Relaxed point defects in Ga3MgGeP5 (I-42d)

Each is one defect in a periodic cell, named by the atoms that it adds and removes. Nearby atoms may have rearranged, and its site needn't be the most stable one. Unless it was free, the lattice is the bulk crystal's, which may come from another functional.

One Ge vacancy (Ga48Ge15Mg16P80, charge -3, atomic moments summing to 0.5 μB), loosely relaxed in r2SCAN:
159
Lattice="11.0938 0 0 5.5469 11.0938 0 2.7735 -2.7735 27.2256" pbc="T T T"
P 1.472 1.303 1.328
P 7.018 1.304 1.33
P 4.078 4.245 1.328
P 9.626 4.244 1.329
P 7.017 6.849 1.328
P 12.564 6.847 1.328
P 9.627 9.791 1.327
P 15.172 9.791 1.327
Mg 5.543 2.771 2.684
Mg 11.094 2.771 2.683
Mg 5.547 8.32 2.683
Mg 11.096 8.321 2.684
Ge 2.772 -0.004 2.756
Ge 8.322 -0.001 2.756
Ge 8.32 5.545 2.755
Ge 13.867 5.545 2.759
P 4.108 1.347 4.128
P 9.658 1.35 4.128
P 6.983 4.193 4.126
P 12.529 4.192 4.128
P 4.112 6.898 4.128
P 9.657 6.897 4.124
P 6.984 9.739 4.129
P 12.535 9.742 4.128
Ga 5.549 5.546 5.449
Ga 11.092 5.546 5.449
Ga 5.547 -0.002 5.451
Ga 11.095 -0.001 5.453
Ga 2.772 2.768 5.499
Ga 8.324 2.773 5.497
Ga 8.318 8.314 5.499
Ga 13.87 8.32 5.5
P 6.894 1.387 6.81
P 12.433 1.386 6.819
P 4.21 4.151 6.806
P 9.755 4.156 6.817
P 6.884 6.935 6.819
P 12.431 6.939 6.808
P 9.746 9.704 6.811
P 15.302 9.705 6.819
Ga 8.321 0.001 8.15
Ga 8.32 5.546 8.145
Ga 13.868 5.544 8.123
Ga 2.773 -0.003 8.151
Ga 5.557 2.773 8.191
Ga 11.095 2.772 8.206
Ga 5.545 8.321 8.207
Ga 11.085 8.32 8.192
P 4.121 1.427 9.488
P 9.652 1.424 9.511
P 6.985 4.127 9.502
P 12.548 4.132 9.488
P 9.655 6.967 9.502
P 15.186 6.96 9.488
P 6.987 9.669 9.511
P 12.518 9.667 9.488
Ge 8.315 2.781 10.901
Ge 13.89 2.786 10.873
Ge 8.325 8.314 10.9
Ge 13.843 8.307 10.872
Mg 5.547 0.001 10.963
Mg 11.093 0 10.981
Mg 11.1 5.538 10.958
Mg 5.541 5.557 10.959
P 7.014 1.466 12.302
P 12.588 1.497 12.26
P 4.09 4.086 12.314
P 9.629 4.086 12.304
P 7.011 7.012 12.304
P 12.548 7.013 12.313
P 9.63 9.626 12.3
P 15.147 9.593 12.26
Ga 2.694 -0.042 13.641
Ga 8.405 0.039 13.641
Ga 11.052 2.694 13.637
Ga 16.686 8.401 13.641
Ga 5.55 2.763 13.665
Ga 8.319 5.549 13.663
Ga 13.867 5.551 13.672
Ga 11.09 8.334 13.669
P 6.889 -1.299 14.949
P 12.097 -1.002 14.945
P 10.092 1.006 14.944
P 4.206 1.302 14.948
P 12.363 4.232 14.945
P 15.371 6.865 14.948
P 6.914 4.176 15.002
P 9.722 6.922 15.004
Mg 8.521 2.558 16.231
Mg 8.117 8.54 16.235
Ge 5.546 0.001 16.361
Mg 13.779 2.711 16.395
Ge 5.581 5.547 16.382
Ge 11.058 5.55 16.378
Mg 13.952 8.384 16.397
P 4.163 -1.305 17.729
P 9.832 -1.23 17.69
P 12.349 1.233 17.687
P 6.926 1.313 17.726
P 9.751 4.159 17.73
P 15.293 4.206 17.714
P 6.886 6.937 17.733
P 12.435 6.891 17.715
Ga 8.37 -0.112 19.041
Ga 13.807 0.117 19.042
Ga 11.206 2.71 18.991
Ga 5.563 2.763 19.016
Ga 8.319 5.546 19.03
Ga 11.075 8.337 19.017
Ga 16.524 8.385 18.993
Ga 13.866 5.549 19.084
P 6.895 -1.426 20.429
P 12.474 -1.432 20.382
P 4.193 1.431 20.424
P 9.709 1.434 20.381
P 6.946 4.118 20.398
P 12.476 4.135 20.423
P 9.693 6.978 20.395
P 15.256 6.961 20.426
Ga 5.543 0.004 21.732
Ga 11.093 0.004 21.668
Ga 8.344 2.759 21.742
Ga 13.879 2.781 21.746
Ga 16.638 5.535 21.708
Ga 11.097 5.564 21.706
Ga 8.297 8.337 21.739
Ga 13.851 8.317 21.747
P 4.11 -1.337 23.101
P 9.665 -1.329 23.076
P 6.982 1.339 23.101
P 12.522 1.333 23.078
P 9.667 4.222 23.086
P 15.218 4.204 23.109
P 6.974 6.877 23.087
P 12.513 6.894 23.11
Ge 8.329 0.001 24.44
Ge 13.857 0.002 24.44
Ge 8.32 5.547 24.443
Ge 13.867 5.548 24.443
Mg 5.55 2.766 24.524
Mg 11.097 2.774 24.499
Mg 11.087 8.33 24.527
Mg 16.634 8.322 24.499
P 7.024 -1.301 25.892
P 12.557 -1.31 25.887
P 9.631 1.309 25.888
P 15.167 1.302 25.893
P 7.02 4.24 25.894
P 12.562 4.239 25.888
P 9.618 6.854 25.895
P 15.17 6.855 25.889
Ga 8.324 -2.771 27.211
Ga 13.865 -2.77 27.211
Ga 5.549 0 27.208
Ga 11.096 0.001 27.209
Ga 8.325 2.772 27.21
Ga 13.867 2.774 27.21
Ga 11.094 5.548 27.208
Ga 16.64 5.547 27.208

One Ge vacancy (Ga48Ge15Mg16P80, charge -1, atomic moments summing to 0.5 μB), relaxed in r2SCAN:
159
Lattice="11.0938 0 0 5.5469 11.0938 0 2.7735 -2.7735 27.2256" pbc="T T T"
P 1.471 1.3 1.325
P 7.02 1.304 1.324
P 4.081 4.244 1.328
P 9.627 4.243 1.323
P 7.016 6.848 1.323
P 12.562 6.847 1.329
P 9.625 9.791 1.326
P 15.169 9.794 1.323
Mg 5.547 2.77 2.684
Mg 11.096 2.771 2.679
Ge 8.32 5.544 2.75
Mg 5.545 8.321 2.677
Mg 11.095 8.322 2.685
Ge 2.77 -0.005 2.757
Ge 8.323 0.004 2.756
Ge 13.867 5.543 2.757
P 4.109 1.345 4.126
P 9.663 1.351 4.129
P 6.987 4.194 4.124
P 12.529 4.191 4.128
P 4.11 6.899 4.125
P 9.653 6.896 4.122
P 6.979 9.738 4.129
P 12.535 9.746 4.127
Ga 5.547 -0.002 5.448
Ga 5.549 5.545 5.438
Ga 11.09 5.547 5.439
Ga 11.096 0 5.454
Ga 2.774 2.765 5.492
Ga 8.329 2.775 5.492
Ga 8.314 8.313 5.493
Ga 13.871 8.323 5.493
P 6.896 1.39 6.807
P 12.437 1.387 6.825
P 4.213 4.149 6.801
P 9.755 4.161 6.819
P 6.885 6.928 6.818
P 12.428 6.942 6.801
P 9.746 9.7 6.808
P 15.301 9.706 6.822
Ga 2.781 -0.002 8.14
Ga 8.312 -0.003 8.139
Ga 8.32 5.545 8.144
Ga 13.867 5.545 8.095
Ga 5.566 2.779 8.184
Ga 11.096 2.775 8.198
Ga 5.546 8.316 8.196
Ga 11.076 8.312 8.185
P 4.144 1.426 9.485
P 9.643 1.427 9.505
P 6.984 4.134 9.518
P 12.55 4.147 9.477
P 15.187 6.945 9.476
P 9.656 6.959 9.519
P 6.994 9.666 9.506
P 12.495 9.668 9.487
Ge 13.936 2.829 10.822
Ge 13.802 8.265 10.818
Mg 11.091 -0.001 10.939
Ge 8.312 2.773 10.893
Ge 8.327 8.321 10.893
Mg 5.546 0.001 10.983
Mg 11.086 5.511 10.965
Mg 5.557 5.585 10.966
P 12.612 1.533 12.17
P 15.117 9.564 12.174
P 7.036 1.459 12.339
P 4.111 4.103 12.317
P 9.62 4.054 12.341
P 7.019 7.047 12.345
P 12.53 6.997 12.315
P 9.602 9.638 12.339
Ga 8.403 -0.049 13.576
Ga 2.689 0.057 13.574
Ga 11.142 2.703 13.573
Ga 16.588 8.396 13.578
Ga 5.549 2.77 13.673
Ga 8.321 5.55 13.69
Ga 13.867 5.551 13.661
Ga 11.092 8.329 13.672
P 11.91 -0.82 14.817
P 10.278 0.827 14.817
P 6.901 -1.306 14.967
P 4.193 1.309 14.969
P 6.947 4.135 15.021
P 12.365 4.233 14.961
P 15.368 6.863 14.965
P 9.695 6.961 15.021
Mg 8.607 2.496 16.249
Mg 8.031 8.598 16.249
Ge 5.548 0.001 16.365
Mg 13.693 2.638 16.41
Ge 5.57 5.5 16.374
Ge 11.071 5.592 16.372
Mg 14.039 8.46 16.411
P 4.148 -1.315 17.712
P 6.945 1.316 17.716
P 9.773 4.174 17.714
P 15.253 4.17 17.709
P 6.863 6.922 17.715
P 12.48 6.925 17.706
P 9.97 -1.107 17.773
P 12.216 1.111 17.774
Ga 5.565 2.77 19.008
Ga 8.318 5.546 19.03
Ga 11.073 8.323 19.007
Ga 8.375 -0.048 19.107
Ga 13.811 0.048 19.105
Ga 11.142 2.723 19.058
Ga 13.866 5.548 19.085
Ga 16.59 8.376 19.059
P 12.496 -1.451 20.449
P 6.905 -1.43 20.404
P 4.183 1.433 20.403
P 9.686 1.458 20.447
P 6.94 4.124 20.388
P 12.485 4.124 20.418
P 9.698 6.97 20.387
P 15.247 6.972 20.417
Ga 5.543 0.002 21.722
Ga 11.09 0.004 21.716
Ga 16.645 5.546 21.708
Ga 11.089 5.554 21.709
Ga 8.306 2.783 21.789
Ga 13.884 2.777 21.759
Ga 8.329 8.313 21.785
Ga 13.845 8.318 21.758
P 4.134 -1.338 23.104
P 9.654 -1.334 23.085
P 6.956 1.338 23.104
P 12.529 1.336 23.086
P 9.663 4.225 23.094
P 15.221 4.216 23.093
P 6.977 6.871 23.096
P 12.511 6.883 23.096
Ge 8.316 0.003 24.45
Ge 13.871 0.001 24.449
Ge 13.867 5.548 24.449
Mg 5.539 2.777 24.534
Mg 11.096 2.775 24.51
Ge 8.319 5.546 24.463
Mg 11.098 8.319 24.537
Mg 16.636 8.321 24.511
P 7.022 -1.304 25.895
P 12.562 -1.307 25.88
P 9.627 1.309 25.881
P 15.169 1.304 25.895
P 7.017 4.237 25.897
P 12.564 4.238 25.884
P 9.621 6.855 25.896
P 15.171 6.854 25.887
Ga 8.324 -2.773 27.215
Ga 13.865 -2.77 27.213
Ga 5.549 0 27.215
Ga 11.096 0.002 27.207
Ga 8.324 2.77 27.213
Ga 13.867 2.775 27.213
Ga 11.096 5.546 27.211
Ga 16.638 5.546 27.214

One interstitial P atom (Ga48Ge16Mg16P81, charge +1), loosely relaxed in r2SCAN:
161
Lattice="11.0938 0 0 5.5469 11.0938 0 2.7735 -2.7735 27.2256" pbc="T T T"
Ga 8.298 8.32 0.026
P 7.01 1.364 1.24
P 1.472 1.275 1.3
P 4.075 4.211 1.28
P 9.612 4.266 1.288
P 12.554 6.846 1.302
P 9.654 9.778 1.347
P 15.164 9.795 1.327
P 6.953 6.863 1.381
Ge 8.344 0.127 2.649
Mg 11.085 2.771 2.595
Ge 2.781 -0.002 2.736
Mg 5.549 2.773 2.651
Ge 8.313 5.54 2.735
Ge 13.802 5.452 2.669
Mg 11.12 8.282 2.708
Mg 5.47 8.341 2.776
P 12.48 9.948 4.009
P 4.084 1.394 4.102
P 9.683 1.394 4.095
P 7.04 4.128 4.1
P 12.518 4.125 4.09
P 4.056 6.687 4.14
P 9.652 6.873 4.123
P 6.999 9.76 4.136
Ga 5.488 0.089 5.438
Ga 11.264 0.193 5.39
Ga 5.643 5.437 5.434
Ga 10.992 5.384 5.363
Ga 8.324 2.724 5.501
Ga 2.826 2.831 5.505
Ga 8.335 8.317 5.489
Ga 14.001 9.289 5.534
P 14.249 7.149 6.092
P 6.877 1.389 6.829
P 12.545 1.48 6.835
P 9.716 4.089 6.83
P 6.895 6.928 6.779
P 9.79 9.693 6.778
P 4.25 4.14 6.853
P 12.314 6.557 6.907
P 15.546 10.12 6.971
Ga 2.812 -0.017 8.136
Ga 8.316 5.537 8.132
Ga 5.514 8.301 8.134
Ga 11.135 8.294 8.142
Ga 8.316 0.135 8.244
Ga 5.562 2.754 8.233
Ga 11.106 2.756 8.218
Ga 13.866 5.356 8.303
P 4.134 1.387 9.527
P 6.991 4.133 9.521
P 9.686 6.952 9.47
P 15.186 6.959 9.486
P 7.004 9.639 9.465
P 12.578 9.637 9.454
P 9.669 1.472 9.59
P 12.521 4.011 9.634
Mg 5.595 -0.04 10.933
Mg 11.128 -0.036 10.936
Ge 13.887 2.683 10.947
Ge 8.328 2.819 10.926
Ge 8.349 8.315 10.853
Ge 13.887 8.303 10.881
Mg 11.094 5.547 10.965
Mg 5.541 5.553 10.953
P 12.567 1.407 12.348
P 7.026 1.465 12.3
P 4.092 4.052 12.307
P 9.64 4.093 12.342
P 7.038 7.013 12.284
P 12.574 7.009 12.3
P 9.653 9.609 12.292
P 15.185 9.618 12.296
Ga 8.331 -0.006 13.633
Ga 5.558 2.756 13.642
Ga 11.105 2.755 13.646
Ga 13.874 5.526 13.631
Ga 11.106 8.307 13.636
Ga 16.654 8.305 13.622
Ga 2.793 -0.045 13.655
Ga 8.327 5.558 13.652
P 15.352 6.833 14.943
P 6.859 -1.313 14.953
P 12.405 -1.34 14.969
P 4.254 1.286 14.961
P 9.799 1.289 14.961
P 6.86 4.234 14.958
P 12.405 4.232 14.961
P 9.804 6.853 14.971
Mg 8.332 2.765 16.31
Mg 13.876 2.758 16.31
Mg 8.331 8.305 16.334
Mg 13.881 8.306 16.296
Ge 5.562 -0.006 16.386
Ge 11.103 -0.018 16.383
Ge 5.553 5.533 16.383
Ge 11.105 5.54 16.389
P 9.748 -1.351 17.743
P 4.209 -1.338 17.747
P 6.911 1.328 17.748
P 12.452 1.32 17.743
P 9.751 4.203 17.746
P 15.292 4.203 17.745
P 12.459 6.876 17.746
P 6.901 6.864 17.752
Ga 5.549 2.762 19.049
Ga 11.098 2.759 19.048
Ga 11.101 8.312 19.049
Ga 8.328 -0.013 19.106
Ga 13.875 -0.009 19.109
Ga 8.325 5.532 19.11
Ga 13.873 5.537 19.11
Ga 16.644 8.306 19.053
P 6.937 -1.441 20.422
P 12.48 -1.44 20.419
P 4.16 1.43 20.423
P 9.708 1.426 20.421
P 6.928 4.105 20.422
P 12.479 4.104 20.418
P 9.707 6.978 20.416
P 15.255 6.975 20.428
Ga 5.546 -0.006 21.727
Ga 11.096 -0.004 21.73
Ga 11.093 5.546 21.722
Ga 16.638 5.54 21.74
Ga 8.318 2.768 21.781
Ga 13.868 2.772 21.787
Ga 8.319 8.315 21.783
Ga 13.869 8.319 21.791
P 4.128 -1.344 23.092
P 9.674 -1.334 23.1
P 6.964 1.332 23.09
P 12.52 1.328 23.095
P 9.67 4.213 23.084
P 15.211 4.207 23.111
P 6.972 6.876 23.1
P 12.514 6.876 23.093
Ge 8.316 0.003 24.445
Ge 13.873 -0.008 24.443
Mg 5.549 2.768 24.532
Mg 11.1 2.784 24.506
Ge 8.325 5.54 24.452
Ge 13.852 5.544 24.46
Mg 11.089 8.306 24.523
Mg 16.639 8.316 24.528
P 7.017 -1.317 25.868
P 12.567 -1.304 25.877
P 9.613 1.336 25.857
P 15.166 1.298 25.881
P 7.016 4.246 25.888
P 12.541 4.247 25.9
P 9.623 6.843 25.893
P 15.165 6.847 25.886
Ga 11.095 0.041 27.149
Ga 5.537 -0.03 27.183
Ga 8.315 2.78 27.206
Ga 13.859 2.778 27.187
Ga 16.64 5.55 27.202
Ga 8.316 8.306 27.197
Ga 13.861 8.313 27.196

One interstitial P atom (Ga48Ge16Mg16P81, charge +3), relaxed in r2SCAN:
161
Lattice="11.0938 0 0 5.5469 11.0938 0 2.7735 -2.7735 27.2256" pbc="T T T"
P 4.112 4.2 1.22
P 12.529 6.886 1.219
P 1.481 1.302 1.321
P 7.015 1.313 1.307
P 9.648 4.254 1.31
P 6.993 6.835 1.307
P 9.632 9.777 1.306
P 15.162 9.786 1.319
Ge 13.869 5.545 2.48
Mg 11.063 2.735 2.629
Mg 5.541 2.772 2.65
Mg 11.103 8.317 2.649
Mg 5.581 8.355 2.629
Ge 2.772 -0.033 2.713
Ge 8.328 0.028 2.715
Ge 8.32 5.546 2.7
P 4.124 1.311 4.084
P 9.663 1.352 4.13
P 7.027 4.161 4.088
P 12.59 4.256 4.149
P 4.054 6.834 4.148
P 9.616 6.928 4.086
P 6.983 9.738 4.129
P 12.518 9.78 4.083
Ga 5.549 -0.001 5.435
Ga 11.097 -0.002 5.418
Ga 10.893 5.548 5.448
Ga 2.766 2.567 5.502
Ga 8.323 2.75 5.49
Ga 5.749 5.541 5.451
P 13.865 5.549 5.482
Ga 8.323 8.34 5.489
Ga 13.881 8.527 5.498
P 12.405 1.338 6.847
P 6.881 1.384 6.799
P 9.712 4.126 6.849
P 4.137 4.222 6.774
P 12.507 6.871 6.771
P 6.933 6.965 6.85
P 9.76 9.709 6.799
P 15.331 9.755 6.848
Ga 2.774 -0.032 8.158
Ga 8.319 0.032 8.159
Ga 11.09 2.761 8.214
Ga 8.323 5.546 8.179
Ga 5.556 8.331 8.213
Ga 5.61 2.707 8.268
Ga 11.03 8.393 8.271
Ga 13.869 5.546 8.397
P 4.083 1.433 9.491
P 9.647 1.429 9.518
P 6.977 4.14 9.523
P 9.665 6.957 9.522
P 6.998 9.661 9.519
P 12.562 9.659 9.494
P 12.498 4.083 9.575
P 15.237 7.011 9.573
Mg 5.548 0 10.939
Ge 8.317 2.771 10.907
Ge 13.865 2.752 10.938
Ge 8.324 8.32 10.911
Ge 13.87 8.336 10.94
Mg 11.095 -0.002 10.959
Mg 5.555 5.54 11.011
Mg 11.082 5.552 11.01
P 12.554 1.449 12.322
P 7.006 1.462 12.297
P 4.077 4.068 12.32
P 9.614 4.073 12.319
P 7.023 7.02 12.321
P 12.559 7.024 12.32
P 9.637 9.632 12.297
P 15.18 9.643 12.321
Ga 2.776 -0.013 13.652
Ga 8.317 0.01 13.654
Ga 5.548 2.761 13.652
Ga 11.092 2.769 13.65
Ga 8.321 5.548 13.661
Ga 13.867 5.548 13.653
Ga 11.091 8.331 13.653
Ga 16.642 8.323 13.652
P 6.849 -1.299 14.961
P 12.396 -1.309 14.964
P 4.244 1.297 14.959
P 9.792 1.307 14.962
P 6.846 4.24 14.958
P 12.39 4.247 14.954
P 15.344 6.847 14.957
P 9.796 6.854 14.962
Mg 8.319 2.775 16.319
Mg 13.864 2.772 16.309
Mg 8.321 8.317 16.321
Mg 13.87 8.321 16.311
Ge 5.547 0.001 16.393
Ge 11.094 0 16.391
Ge 5.547 5.542 16.394
Ge 11.097 5.551 16.396
P 4.195 -1.332 17.744
P 9.741 -1.334 17.743
P 6.899 1.334 17.746
P 12.446 1.334 17.742
P 9.742 4.215 17.743
P 15.285 4.208 17.743
P 6.899 6.877 17.745
P 12.451 6.885 17.746
Ga 5.547 2.773 19.048
Ga 11.094 2.774 19.043
Ga 11.094 8.323 19.045
Ga 16.638 8.317 19.044
Ga 8.319 0 19.106
Ga 13.868 0.002 19.105
Ga 8.32 5.545 19.107
Ga 13.869 5.545 19.105
P 6.931 -1.434 20.416
P 12.479 -1.436 20.406
P 4.164 1.434 20.417
P 9.707 1.438 20.41
P 6.929 4.114 20.418
P 12.481 4.109 20.412
P 9.707 6.983 20.409
P 15.255 6.98 20.416
Ga 5.547 -0.001 21.721
Ga 11.093 0 21.704
Ga 11.095 5.549 21.705
Ga 16.639 5.55 21.722
Ga 8.32 2.775 21.77
Ga 13.869 2.772 21.772
Ga 8.32 8.322 21.764
Ga 13.867 8.32 21.77
P 4.125 -1.343 23.085
P 9.676 -1.335 23.077
P 6.973 1.335 23.087
P 12.515 1.328 23.077
P 9.672 4.221 23.077
P 15.216 4.213 23.091
P 6.972 6.889 23.084
P 12.513 6.88 23.077
Ge 8.326 -0.005 24.422
Ge 13.859 -0.013 24.42
Ge 8.329 5.558 24.424
Ge 13.861 5.551 24.426
Mg 5.547 2.772 24.505
Mg 11.093 2.773 24.485
Mg 11.092 8.309 24.506
Mg 16.645 8.33 24.505
P 7.031 -1.321 25.861
P 12.568 -1.308 25.886
P 9.641 1.296 25.859
P 15.161 1.292 25.855
P 12.546 4.248 25.86
P 7.027 4.25 25.856
P 9.622 6.853 25.887
P 15.16 6.865 25.862
Ga 5.531 -0.038 27.135
Ga 8.341 2.778 27.133
Ga 13.844 2.763 27.132
Ga 16.656 5.577 27.137
Ga 11.103 0.001 27.191
Ga 11.087 5.545 27.191
Ga 8.322 8.319 27.197
Ga 13.87 8.32 27.193

One interstitial P atom (Ga48Ge16Mg16P81, charge -1), loosely relaxed in r2SCAN:
161
Lattice="11.0938 0 0 5.5469 11.0938 0 2.7735 -2.7735 27.2256" pbc="T T T"
Ga 8.322 8.307 0.022
P 12.369 6.679 1.02
P 4.061 4.099 1.176
P 1.5 1.253 1.286
P 6.988 1.264 1.32
P 9.59 4.188 1.274
P 6.997 6.809 1.316
P 15.151 9.799 1.275
P 9.702 9.704 1.384
Ge 13.636 5.296 2.422
Mg 11.085 2.713 2.619
Mg 5.522 8.31 2.63
Mg 5.558 2.791 2.662
Ge 8.348 5.543 2.73
Mg 11.348 8.203 2.71
Ge 2.834 -0.009 2.755
Ge 8.319 -0.018 2.766
P 14.284 7.28 3.107
P 9.664 1.347 4.11
P 4.147 1.384 4.124
P 12.491 4.111 4.096
P 7.009 4.205 4.117
P 9.696 6.908 4.084
P 6.998 9.744 4.076
P 12.557 9.777 4.217
P 4.576 7.353 4.747
Ga 11.126 0.013 5.427
Ga 11.131 5.557 5.39
Ga 5.584 0.068 5.458
Ga 2.801 2.782 5.474
Ga 8.352 2.788 5.486
Ga 8.346 8.332 5.461
Ga 5.69 5.523 5.563
Ga 13.918 8.503 5.746
P 6.915 1.445 6.847
P 12.474 1.406 6.8
P 4.227 4.17 6.815
P 9.79 4.19 6.805
P 12.448 6.953 6.805
P 9.774 9.74 6.795
P 7.007 6.956 6.898
P 15.358 9.9 6.983
Ga 2.808 0.024 8.12
Ga 13.894 5.581 8.104
Ga 8.347 0.136 8.227
Ga 5.571 2.815 8.202
Ga 11.132 2.804 8.16
Ga 8.416 5.582 8.184
Ga 5.599 8.366 8.202
Ga 11.113 8.352 8.165
P 4.142 1.44 9.502
P 12.571 4.147 9.482
P 7.018 4.176 9.51
P 9.735 7.009 9.541
P 15.223 7.003 9.478
P 7.041 9.703 9.52
P 12.551 9.71 9.49
P 9.692 1.522 9.555
Ge 13.887 2.787 10.847
Ge 13.881 8.348 10.839
Mg 5.568 0.017 10.94
Mg 11.118 0.025 10.925
Ge 8.339 2.843 10.89
Mg 11.145 5.549 10.947
Mg 5.557 5.586 10.925
Ge 8.362 8.343 10.872
P 7.033 1.505 12.287
P 12.577 1.497 12.29
P 4.093 4.097 12.278
P 9.643 4.124 12.318
P 7.035 7.042 12.29
P 12.587 7.046 12.289
P 9.646 9.649 12.306
P 15.185 9.649 12.273
Ga 2.781 0.021 13.616
Ga 8.331 0.021 13.6
Ga 5.552 2.792 13.606
Ga 11.104 2.793 13.617
Ga 8.333 5.582 13.632
Ga 13.884 5.567 13.605
Ga 11.11 8.338 13.615
Ga 16.648 8.341 13.598
P 6.865 -1.287 14.936
P 12.401 -1.294 14.936
P 4.253 1.322 14.941
P 9.802 1.313 14.936
P 6.856 4.257 14.937
P 12.411 4.259 14.937
P 15.352 6.866 14.934
P 9.807 6.878 14.955
Mg 8.318 2.773 16.278
Mg 13.861 2.774 16.29
Mg 8.314 8.329 16.295
Mg 13.865 8.319 16.283
Ge 5.55 0.007 16.358
Ge 11.092 -0.002 16.361
Ge 5.546 5.549 16.358
Ge 11.099 5.55 16.364
P 4.198 -1.332 17.721
P 9.739 -1.341 17.723
P 6.901 1.335 17.722
P 12.445 1.325 17.725
P 9.743 4.203 17.716
P 15.285 4.212 17.719
P 6.898 6.873 17.724
P 12.449 6.88 17.728
Ga 5.533 2.763 19.024
Ga 11.085 2.758 19.025
Ga 11.086 8.311 19.026
Ga 16.631 8.304 19.027
Ga 8.312 -0.01 19.086
Ga 13.864 -0.012 19.091
Ga 8.311 5.524 19.083
Ga 13.865 5.538 19.091
P 12.472 -1.456 20.387
P 6.924 -1.445 20.393
P 4.153 1.423 20.398
P 9.69 1.426 20.393
P 6.908 4.101 20.393
P 12.471 4.097 20.386
P 9.695 6.959 20.379
P 15.25 6.967 20.403
Ga 5.531 -0.022 21.711
Ga 11.075 -0.023 21.689
Ga 11.076 5.52 21.694
Ga 16.627 5.528 21.731
Ga 8.301 8.28 21.749
Ga 8.284 2.755 21.757
Ga 13.852 2.759 21.76
Ga 13.853 8.307 21.76
P 4.102 -1.38 23.04
P 12.494 1.308 23.038
P 9.631 4.201 23.045
P 12.502 6.852 23.042
P 9.667 -1.357 23.062
P 6.947 1.308 23.077
P 15.198 4.186 23.08
P 6.962 6.859 23.087
Ge 13.828 -0.058 24.383
Ge 8.298 -0.048 24.432
Mg 11.013 2.714 24.448
Ge 13.832 5.523 24.433
Mg 5.518 2.742 24.533
Ge 8.317 5.524 24.463
Mg 11.053 8.255 24.479
Mg 16.607 8.28 24.523
P 7.01 -1.409 25.812
P 12.539 -1.332 25.843
P 15.116 1.225 25.796
P 12.429 4.231 25.767
P 9.599 1.253 25.858
P 7.013 4.203 25.867
P 9.612 6.835 25.9
P 15.143 6.808 25.867
Ga 13.68 2.675 26.996
Ga 5.527 -0.109 27.098
Ga 13.834 -2.767 27.196
Ga 11.052 -0.062 27.198
Ga 8.303 2.734 27.194
Ga 16.607 5.471 27.209
Ga 13.846 8.262 27.22
